Relaxed crystal structures

Mg3Ag4Sn (P4/mmm), relaxed in r2SCAN:
{"group": "P4/mmm", "cell": {"a": 4.664, "c": 6.834}, "sites": [["Mg", "1a", 0, 0, 0], ["Mg", "1b", 0, 0, 0.5], ["Mg", "1c", 0.5, 0.5, 0], ["Ag", "4i", 0, 0.5, 0.2366], ["Sn", "1d", 0.5, 0.5, 0.5]]}

Na (Fm-3m), relaxed in r2SCAN:
{"group": "Fm-3m", "cell": {"a": 5.326}, "sites": [["Na", "4a", 0, 0, 0]]}
